Relaxed crystal structures

In2AsS (P4/mmm), relaxed in r2SCAN+rVV10:
{"group": "P4/mmm", "cell": {"a": 3.979, "c": 5.572}, "sites": [["In", "1a", 0, 0, 0], ["In", "1d", 0.5, 0.5, 0.5], ["As", "1b", 0, 0, 0.5], ["S", "1c", 0.5, 0.5, 0]]}
